Relaxed structures: amorphous B56H24Si20 at 1.552 g/cm³

A learned potential made each cell by melting and quenching, and DFT then relaxed it at 0 K.

A cell of the glass, at a fixed density (B67H29Si24), relaxed in r2SCAN+rVV10:
120
Lattice="11.5164 0 0 0 11.5164 0 0 0 11.5164" pbc="T T T"
H 1.457 5.53 0.038
Si 9.997 8.08 0.027
H 6.963 1.255 0.293
B 4.405 9.787 0.28
B 0.46 10.957 0.273
B 6.074 10.353 0.494
B 3.272 11.165 0.526
H 3.89 2.124 0.595
Si 6.012 8.034 0.562
Si 9.313 10.611 0.657
B 6.106 0.585 0.783
B 10.616 5 0.881
Si 2.116 8.338 0.905
B 0.762 5.572 1.008
B 4.26 1.095 1.078
B 10.942 6.711 1.165
H 0.662 3.035 1.52
H 8.517 6.224 1.661
B 3.294 9.798 1.705
B 5.321 9.484 1.84
B 0.261 4.11 1.858
B 9.623 5.923 1.991
B 1.069 7.011 2.039
B 6.461 11.045 2.142
Si 0.878 11.468 2.204
B 2.842 0.088 2.271
H 2.663 4.67 2.31
H 6.568 5.466 2.312
B 5.609 1.161 2.358
B 10.141 4.319 2.435
H 6.218 2.165 2.516
H 9.373 3.406 2.474
B 1.603 5.157 2.576
H 9.771 8.304 2.679
B 10.435 7.305 2.797
Si 8.388 10.674 2.824
B 3.975 1.303 2.936
H 3.661 2.428 3.145
B 4.165 9.101 3.116
B 2.812 10.169 3.4
B 6.619 5.461 3.504
B 5.675 9.992 3.458
B 11.476 4.183 3.632
B 1.869 6.607 3.639
B 0.478 7.696 3.628
B 9.793 5.562 3.754
B 5.103 0.326 3.924
H 7.412 2.978 3.875
H 4.53 3.938 3.905
Si 7.303 8.878 3.963
Si 0.982 9.544 3.968
B 3.29 0.191 4.103
Si 9.472 0.826 4.069
H 11.499 3.076 4.095
Si 3.738 7.364 4.051
B 7.108 4 4.4
B 5.396 4.543 4.437
B 1.309 5.119 4.396
B 8.195 5.409 4.399
B 4.316 10.304 4.427
Si 0.046 0.005 4.545
B 5.372 6.295 4.485
B 7.097 6.874 4.458
B 10.686 6.965 4.52
H 2.074 4.432 4.996
B 11.172 5.343 4.974
B 0.812 6.671 5.051
Si 5.917 1.003 5.624
Si 1.97 0.712 5.733
H 2.006 2.189 5.94
B 6.178 3.964 5.905
B 7.871 4.453 5.922
Si 9.467 7.877 5.876
Si 4.195 8.954 5.916
Si 8.173 0.598 5.951
H 10.821 4.845 5.995
B 5.092 5.368 5.985
B 7.884 6.217 5.956
B 6.166 6.836 5.986
H 1.21 7.112 6.085
Si 7.807 9.617 6.096
H 5.81 2.741 6.261
H 8.741 3.827 6.444
H 4.035 5.408 6.536
B 6.597 5.335 6.932
H 10.565 0.17 6.957
B 6.269 8.318 7.039
H 0.428 9.166 7.207
B 8.833 6.839 7.361
B 7.079 6.778 7.548
Si 5.304 11.384 7.604
B 5.008 9.348 7.7
B 7.922 8.289 7.77
B 1.438 11.476 7.769
B 11.235 11.508 7.929
H 9.441 6.039 7.999
B 0.505 9.946 8.115
Si 7.605 11.459 8.06
H 0.762 2.37 8.34
B 0.683 1.239 8.695
Si 8.637 9.637 9.04
Si 3.712 9.054 9.12
H 9.777 1.543 9.298
B 1.942 10.072 9.336
B 10.542 10.347 9.254
B 2.095 0.408 9.393
B 10.666 0.75 9.43
H 0.345 7.874 9.391
Si 4.091 0.454 9.473
B 0.421 9.052 9.594
B 0.638 0.918 10.572
B 10.547 11.371 10.832
B 1.953 11.144 10.929
Si 3.94 7.817 11.024
B 11.038 9.719 10.996
Si 7.825 9.066 11.128
B 1.205 9.526 11.103
H 0.738 1.939 11.174
B 4.807 11.438 11.289
H 10.186 4.605 11.36

A cell of the glass, at a fixed density (B67H29Si24), relaxed in r2SCAN+rVV10:
120
Lattice="11.5164 0 0 0 11.5164 0 0 0 11.5164" pbc="T T T"
B 1.257 1.429 0.256
B 7.225 7.129 0.294
H 0.255 10.742 0.269
B 10.851 3.611 0.38
Si 4.768 0.677 0.52
B 5.977 5.706 0.621
B 0.086 0.309 0.74
B 8.274 5.753 0.716
B 5.618 7.449 0.745
B 9.953 0.817 0.998
B 9.674 2.58 0.995
Si 7.656 2.887 0.995
H 9.547 7.903 1.122
H 3.555 0.304 1.274
B 1.887 2.702 1.286
H 3.063 2.878 1.337
B 0.753 4.006 1.388
H 3.473 6.152 1.395
B 8.582 7.266 1.432
H 1.065 5.148 1.516
B 7.173 4.768 1.621
H 7.116 9.401 1.645
B 4.604 6.371 1.696
B 6.92 8.21 1.82
Si 8.459 11.292 1.768
B 1.166 1.139 2.112
Si 6.552 1.092 2.08
B 10.793 3.357 2.305
B 5.622 5.041 2.284
B 10.991 0.363 2.366
B 8.471 5.797 2.395
B 5.108 7.872 2.378
B 9.842 1.69 2.495
H 5.058 4.003 2.486
H 2.027 0.462 2.57
H 4.362 8.785 2.564
B 0.982 2.912 2.791
B 7.977 7.348 3.071
H 8.89 1.652 3.226
B 11.362 1.781 3.34
B 5.172 6.396 3.344
Si 9.974 10.354 3.277
Si 9.908 4.794 3.378
B 6.927 5.786 3.457
B 6.399 7.655 3.546
H 1.568 3.411 3.703
Si 9.552 8.193 4.107
H 4.437 6.183 4.259
H 1.72 10.883 4.448
Si 6.672 1.319 4.504
B 10.411 6.474 4.548
H 6.312 8.361 4.509
B 7.657 4.888 4.72
B 9.004 3.983 5.017
B 3.401 1.063 5.069
B 9.646 11.178 5.089
Si 10.497 1.409 5.22
H 3.302 3.548 5.274
B 2.442 11.279 5.31
B 7.606 2.988 5.411
B 4.934 1.341 5.603
B 4.221 11.299 5.72
B 3.551 2.538 5.85
B 8.96 5.645 5.791
B 9.47 9.682 5.771
B 10.663 5.614 5.857
H 3.103 8.918 5.872
Si 7.722 11 5.931
B 9.267 2.741 6.132
H 1.072 1.798 6.155
B 3.216 10.01 6.326
B 2.154 1.299 6.361
H 0.886 3.912 6.524
B 8.205 8.92 6.542
B 9.812 4.383 6.585
Si 7.872 6.953 6.807
B 0.168 4.795 6.853
B 1.922 11.108 6.942
B 4.83 2.391 7.046
Si 6.317 3.772 7.021
Si 10.415 11.202 7.019
H 0.766 10.701 7.077
B 7.911 2.31 7.221
B 4.693 10.445 7.211
H 5.495 9.563 7.274
B 5.458 0.669 7.424
B 7.218 0.704 7.491
B 3.096 2.394 7.546
B 6.411 5.792 7.5
B 9.7 9.297 7.525
H 10.51 8.428 7.722
B 9.021 3.61 7.764
H 0.362 5.419 7.86
H 2.512 3.329 7.989
B 3.063 10.401 8.016
B 2.652 0.707 8.222
B 4.276 1.605 8.54
Si 4.888 6.517 8.532
B 4.345 11.418 8.636
B 7.673 3.285 8.742
B 7.823 6.153 8.695
H 2.652 9.587 8.782
B 6.746 4.829 8.965
Si 8.454 9.58 9.04
H 1.836 0.867 9.07
B 8.609 4.719 9.154
Si 7.287 11.501 9.453
Si 7.386 7.713 9.846
Si 3.281 6.455 10.034
H 10.647 1.637 10.165
Si 7.155 2.159 10.292
Si 5.223 10.64 10.291
Si 4.816 2.411 10.359
H 1.402 3.58 10.415
Si 5.252 4.804 10.451
Si 5.069 8.225 10.471
Si 9.431 4.692 11.013
H 2.047 0.882 11.073
B 11.002 1.824 11.295
B 0.935 3.118 11.411

A cell of the glass, at a fixed density (B66H28Si24), relaxed in r2SCAN+rVV10:
118
Lattice="11.4845 0 0 0 11.4845 0 0 0 11.4845" pbc="T T T"
B 4.036 8.416 0.094
H 5.364 6.207 0.289
B 2.956 7.111 0.263
Si 4.129 11.483 0.307
B 9.786 11.36 0.369
H 5.85 0.106 0.475
B 8.699 3.068 0.513
B 2.336 8.739 0.523
Si 0.757 3.163 0.771
B 4.581 6.933 0.817
B 6.939 0.636 0.944
B 1.031 1.036 1.16
B 10.739 1.015 1.236
B 10.23 2.716 1.183
H 6.277 8.741 1.155
B 5.159 8.466 1.431
B 3.725 9.69 1.372
H 0.706 6.896 1.623
B 8.116 10.916 1.64
B 7.268 2.318 1.701
H 3.182 5.025 1.69
B 3.261 6.214 1.737
H 7.853 9.763 1.681
H 6.324 3.04 1.832
B 1.79 7.375 1.78
B 1.809 9.243 2.046
Si 3.828 1.531 2.08
B 2.003 2.484 2.159
B 9.008 3.086 2.336
B 10.038 11.376 2.271
Si 0.512 10.787 2.432
B 7.119 0.656 2.679
B 1.926 0.93 2.703
B 4.615 7.183 2.705
B 9.932 1.603 2.783
H 9.084 4.117 2.92
B 4.66 9.134 2.891
B 8.66 0.114 3.225
H 5.491 6.56 3.218
B 8.142 1.923 3.255
B 2.828 6.778 3.282
B 3.049 9.594 3.28
H 5.532 9.802 3.42
B 1.946 8.287 3.554
Si 5.361 0.701 3.737
B 1.474 2.368 3.798
H 2.557 5.866 4.011
B 3.636 8.163 3.989
H 9.974 5.885 4.125
Si 2.403 11.207 4.173
Si 11.142 1.856 4.311
H 7.87 2.367 4.333
H 8.663 11.048 4.289
H 8.264 8.184 5.228
B 9.827 6.073 5.292
Si 0.785 8.419 5.333
Si 0.222 11.146 5.27
Si 2.368 2.857 5.559
H 7.348 5.309 5.647
B 4.78 0.45 5.78
B 8.86 7.434 5.941
Si 3.95 8.45 5.944
H 0.761 5.445 6.019
B 10.635 7.459 6.086
B 8.322 5.731 6.192
B 2.943 11.47 6.204
Si 10.501 2.79 6.298
B 11.174 5.813 6.421
B 3.679 1.633 6.465
B 9.776 4.722 6.502
B 4.455 10.287 6.551
B 2.123 8.426 6.927
H 6.087 2.376 6.996
H 6.867 10.922 6.981
B 5.296 1.498 7.137
B 0.969 2.749 7.094
B 5.744 11.292 7.11
B 0.104 10.865 7.22
B 2.962 9.978 7.316
B 2.245 1.43 7.366
Si 2.468 4.378 7.435
B 8.189 6.927 7.532
B 9.634 7.996 7.475
Si 9.983 0.803 7.617
Si 3.181 6.678 7.666
B 1.715 11.189 7.663
B 11.017 6.954 7.779
B 8.74 5.251 7.866
H 7.128 7.323 7.911
B 10.514 5.294 8.009
Si 10.003 9.976 8.145
B 3.836 1.745 8.413
B 4.552 10.371 8.37
H 8.083 4.469 8.485
Si 1.149 7.748 8.572
B 5.279 0.586 8.677
Si 0.228 3.805 8.705
B 9.536 6.636 8.677
H 5.108 9.417 8.809
B 2.332 0.732 9.007
B 3.235 3.219 8.952
B 2.675 10.533 9.011
H 6.226 0.8 9.357
B 3.921 0.127 9.604
Si 10.619 1.746 9.672
H 9.461 6.851 9.85
Si 2.541 6.304 9.995
Si 1.97 4.037 10.28
Si 1.497 9.429 10.285
Si 10.833 10.47 10.343
H 7.828 10.981 10.447
H 6.954 2.239 10.55
H 4.411 8.762 10.509
Si 1.109 0.829 10.577
B 9.517 1.631 11.348
B 8.188 0.087 11.421
H 8.593 4.1 11.413
B 7.617 1.87 11.464

A cell of the glass, at a fixed density (B69H29Si24), relaxed in r2SCAN+rVV10:
122
Lattice="11.5742 0 0 0 11.5742 0 0 0 11.5742" pbc="T T T"
B 2.69 2.96 0.03
H 2.285 10.417 0.21
H 4.131 10.916 0.203
H 6.968 11.36 0.173
B 0.933 2.985 0.396
B 6.319 11.024 1.101
B 3.347 5.61 1.169
B 4.718 10.616 1.181
B 3.526 3.886 1.254
B 11.123 5.02 1.298
H 8.5 1.207 1.38
B 0.157 6.748 1.4
H 4.38 6.116 1.497
B 1.935 6.793 1.454
Si 9.959 1.08 1.608
H 4.612 3.55 1.615
H 9.987 4.818 1.62
Si 10.925 10.411 1.576
B 2.133 2.913 1.734
H 8.311 10.258 1.827
B 0.658 3.805 2.042
H 2.393 7.684 2.108
Si 10.29 8.192 2.087
B 5.74 9.698 2.187
B 2.402 4.604 2.397
B 0.795 5.519 2.467
B 7.325 10.289 2.49
B 5.574 11.493 2.576
B 4.323 10.256 2.764
H 7.271 7.762 3.052
Si 2.385 1.433 3.16
Si 11.035 2.522 3.208
B 6.768 8.81 3.302
B 3.949 0.194 3.59
B 7.077 0.136 3.703
H 7.885 1.002 3.652
Si 0.259 10.594 3.712
H 4.477 7.837 3.779
B 5.001 8.912 3.86
B 0.612 1.011 4.016
B 5.539 0.807 4.126
B 0.662 5.683 4.127
B 7.585 10.122 4.149
H 5.654 1.987 4.262
Si 10.224 8.901 4.338
B 3.674 10.177 4.338
Si 2.851 4.828 4.403
H 8.768 5.287 4.438
H 8.772 10.015 4.532
H 1.328 4.757 4.757
B 10.472 3.4 4.941
Si 1.888 9.478 4.867
B 6.414 9.147 4.985
B 1.586 1.787 5.141
Si 1.151 7.324 5.051
B 4.443 11.508 5.242
B 9.423 4.774 5.293
B 11.21 4.949 5.321
B 6.33 11.036 5.308
B 4.951 9.832 5.538
H 8.084 2.525 5.577
H 6.865 8.333 5.733
B 2.234 3.149 5.754
Si 11.404 0.687 5.878
B 9.013 3.161 5.963
B 0.341 3.456 6.073
Si 3.193 6.69 6.091
Si 10.657 7.732 6.25
H 6.863 11.454 6.288
B 10.544 2.395 6.375
Si 3.238 0.944 6.542
B 10.208 5.756 6.56
B 1.418 9.737 6.865
B 8.83 4.63 6.981
B 0.162 4.988 7.128
Si 4.267 8.677 7.052
H 7.757 5.028 7.312
B 0.288 10.975 7.373
Si 3.196 3.102 7.524
B 11.486 9.101 7.48
B 9.574 3.13 7.684
B 11.322 3.355 7.731
B 2.104 11.183 7.653
Si 3.761 5.376 7.927
B 10.229 4.767 8.039
B 2.714 9.52 8.041
H 9.191 9.727 8.188
Si 1.478 6.161 8.304
B 1.38 8.314 8.321
Si 5.185 7.163 8.631
B 10.275 9.802 8.689
H 10.773 7.228 8.846
B 10.987 11.537 8.838
B 1.128 0.422 8.859
Si 1.288 2.572 8.893
H 6.603 6.865 8.964
B 11.29 8.303 8.973
Si 10.219 1.857 9.087
H 10.108 5.231 9.119
B 2.603 10.85 9.307
B 2.361 9.122 9.679
H 3.568 11.438 9.69
B 10.315 10.699 10.198
Si 3.623 7.692 10.273
H 4.078 4.658 10.39
B 1.247 5.612 10.399
B 10.605 8.993 10.359
B 0.358 11.532 10.39
B 0.782 8.607 10.519
B 1.592 3.82 10.56
H 10.69 3.966 10.571
H 9.305 11.15 10.664
B 1.646 10.249 10.799
H 3.261 2.034 11.112
B 0.051 4.37 11.185
B 3.166 4.638 11.168
Si 11.263 1.601 11.314
B 0.011 10.107 11.285
B 11.276 6.007 11.435
B 2.621 6.393 11.405
B 1.058 7.126 11.4
Si 9.917 7.465 11.497

A cell of the glass, at a fixed density (B67H29Si24), relaxed in r2SCAN+rVV10:
120
Lattice="11.5164 0 0 0 11.5164 0 0 0 11.5164" pbc="T T T"
Si 9.393 1.279 0.018
B 0.682 9.16 0
B 8.673 9.355 0.089
Si 0.755 0.8 0.19
Si 9.512 3.717 0.296
B 11.28 7.722 0.408
B 9.513 7.861 0.421
H 1.725 9.327 0.545
H 4.003 8.025 0.702
B 10.489 9.438 0.757
H 0.221 7.008 1.239
H 9.03 7.174 1.281
B 7.861 9.375 1.592
H 6.782 8.488 1.7
B 10.832 3.297 1.805
H 1.97 3.456 1.909
B 4.187 8.065 1.877
H 10.509 9.746 1.902
B 0.264 1.644 2.046
B 9.963 1.577 1.959
H 7.276 1.514 2.106
H 5.458 5.745 2.12
B 9.091 3.282 2.163
B 0.963 3.146 2.458
H 2.483 6.213 2.565
B 5.782 8.292 2.581
B 8.276 1.889 2.651
B 5.062 6.696 2.71
H 1.945 9.215 2.681
B 4.546 9.552 2.747
H 0.375 5.575 2.816
B 11.502 4.475 3.047
H 9.368 5.571 2.956
B 3.285 6.974 2.999
B 2.975 8.739 3.04
H 11.39 10.985 3.112
B 11.009 0.597 3.174
B 9.746 4.469 3.218
B 9.285 0.588 3.33
Si 8.317 10.284 3.406
B 8.377 3.367 3.738
B 4.971 10.807 3.707
B 0.77 1.725 3.898
H 7.403 4.01 3.98
B 5.923 7.368 4.127
B 5.648 9.127 4.115
B 0.864 3.492 4.199
B 8.505 1.763 4.384
B 4.336 6.571 4.361
H 8.358 7.119 4.361
B 3.834 9.456 4.422
B 6.584 10.546 4.455
B 3.062 7.792 4.574
B 10.245 1.245 4.734
H 1.882 3.904 4.659
B 10.769 4.211 4.656
H 4.331 5.54 4.956
B 7.369 6.94 5.015
B 3.77 11.111 4.977
B 5.39 0.181 5.072
B 9.57 2.934 5.22
Si 2.073 0.712 5.273
B 11.331 2.618 5.265
Si 1.197 7.407 5.32
B 4.657 8.093 5.266
Si 9.48 9.203 5.298
Si 7.131 0.832 5.501
B 6.217 8.243 5.625
B 11.433 8.8 5.721
H 7.353 6 5.761
Si 11.481 5.496 6.03
H 4.535 11.228 6.053
Si 9.832 11.346 6.052
Si 0.802 10.501 6.3
H 2.783 4.281 6.406
B 0.605 2.71 6.821
H 10.419 6.511 6.881
Si 7.8 8.494 6.863
B 2.007 1.796 7.039
Si 9.095 3.097 7.316
B 2.243 3.7 7.292
B 0.493 4.325 7.538
Si 11.243 7.818 7.498
Si 8.143 0.82 7.625
H 4.49 2.235 7.571
B 3.398 2.391 8.02
Si 10.845 0.057 8.079
B 10.972 3.07 8.115
B 0.613 1.533 8.291
Si 3.513 8.341 8.392
Si 1.887 10.048 8.418
Si 7.35 10.224 8.521
B 2.39 1.122 8.635
H 2.877 11.448 8.73
B 1.665 4.82 8.759
Si 8.097 4.824 8.766
Si 1.647 6.888 8.931
Si 7.52 7.181 8.882
B 3.073 3.876 8.957
B 0.049 4.258 9.222
H 4.035 4.546 9.184
Si 5.605 8.672 9.238
B 10.444 8.543 9.298
H 7.096 4.077 9.587
B 10.429 10.396 9.574
B 3.097 2.274 9.735
B 0.119 2.575 9.671
B 0.438 9.596 9.822
B 8.826 9.725 9.829
B 1.484 1.716 10.044
B 1.638 3.578 10.137
Si 10.035 5.213 10.087
B 8.851 8.046 10.233
B 0.426 7.893 10.295
H 10.696 2.101 10.422
H 3.942 2.007 10.528
B 10.333 7.151 10.543
B 9.565 10.782 11.041
B 11.321 10.635 11.113
H 1.703 3.998 11.247

A cell of the glass, at a fixed density (B67H29Si24), relaxed in r2SCAN+rVV10:
120
Lattice="11.5164 0 0 0 11.5164 0 0 0 11.5164" pbc="T T T"
H 1.704 0.991 0.085
B 7.432 10.233 0.061
H 3.889 6.445 0.227
B 8.938 11.354 0.201
B 5.948 11.314 0.254
B 6.363 1.612 0.407
B 7.308 8.469 0.515
B 5.008 6.487 0.635
B 9.567 6.338 0.677
Si 10.122 2.858 0.789
H 2.017 3.834 0.823
H 10.727 6.594 0.766
B 8.355 1.463 0.895
B 9.069 4.646 0.88
B 5.672 8.067 1.023
B 7.33 0.105 1.222
B 1.592 1.304 1.227
B 8.666 7.699 1.312
B 7.253 4.665 1.446
Si 5.134 9.933 1.417
H 4.053 1.552 1.504
B 1.861 3.018 1.678
H 9.529 8.424 1.698
B 0.271 2.308 1.839
B 5.581 5.232 1.757
Si 10.167 11.082 1.844
Si 6.193 3.008 1.896
B 8.427 5.94 1.9
H 2.49 10.623 1.892
B 3.055 1.7 2.131
B 7.032 7.855 2.208
B 0.351 0.585 2.291
B 2.097 0.128 2.408
B 5.445 6.931 2.353
B 6.936 6.045 2.685
Si 9.232 1.528 2.885
B 2.816 3.173 3.094
Si 7.224 0.457 3.223
B 0.957 3.402 3.211
H 0.578 4.534 3.208
Si 4.507 4.272 3.261
B 11.164 1.953 3.414
Si 9.794 9.708 3.721
Si 4.885 9.771 3.835
B 1.074 11.38 3.8
B 3.522 1.841 3.909
Si 7.719 8.668 3.947
H 0.905 10.127 3.858
Si 5.549 2.053 3.984
H 7.897 3.528 4.011
B 2.78 0.216 4.101
Si 4.358 7.485 4.109
H 3.532 10.716 4.273
B 6.953 5.718 4.366
Si 0.265 8.556 4.424
Si 1.907 6.92 4.658
B 0.311 2.72 4.799
B 2.156 2.961 4.795
H 9.549 5.657 4.795
B 0.081 0.966 4.911
B 7.497 4.223 4.902
B 5.623 4.806 4.954
Si 6.739 10.531 4.985
B 7.443 7.183 5.228
H 11.069 3.476 5.326
B 1.6 0.213 5.425
B 2.897 1.356 5.441
H 2.494 3.947 5.358
B 8.509 5.669 5.392
B 5.648 6.595 5.443
Si 10 11.371 5.488
B 1.281 1.859 5.932
Si 6.695 2.052 6.101
H 1.614 10.83 6.205
H 3.739 1.231 6.281
B 8.08 3.926 6.437
B 4.895 4.911 6.509
H 8.864 3.03 6.598
H 3.744 4.639 6.572
B 8.321 6.967 6.645
Si 11.031 9.696 6.638
Si 7.973 0.109 6.749
B 6.256 3.833 6.734
B 6.586 7.493 6.693
Si 0.757 7.789 6.74
H 6.385 8.642 6.964
H 1.148 2.138 7.08
B 8.665 5.446 7.281
B 5.364 6.488 7.332
Si 9.859 7.946 7.507
H 9.742 5.274 7.771
B 7.393 4.544 7.901
H 4.497 7.118 7.855
B 5.72 4.949 8.028
B 7.118 6.296 7.955
H 5.756 0.975 8.071
B 7.925 0.048 8.829
H 7.344 6.766 9.006
B 6.402 0.836 9.086
H 10.432 0.208 9.252
Si 8.112 3.607 9.415
B 8.156 1.681 9.519
H 5.862 9.883 9.537
Si 9.028 8.552 9.699
B 9.373 0.347 9.793
Si 5.585 4.136 9.894
H 9.864 5.197 10.037
B 6.47 10.787 10.022
H 5.887 7.522 10.067
B 8.397 10.4 10.117
B 6.311 2.227 10.183
H 4.21 0.802 10.271
B 5.385 0.751 10.463
B 8.965 5.452 10.807
B 9.263 1.572 11.002
B 6.35 7.189 11.108
B 8.363 7.221 11.073
B 7.721 2.488 11.161
B 7.744 4.319 11.278
B 6.137 5.265 11.502
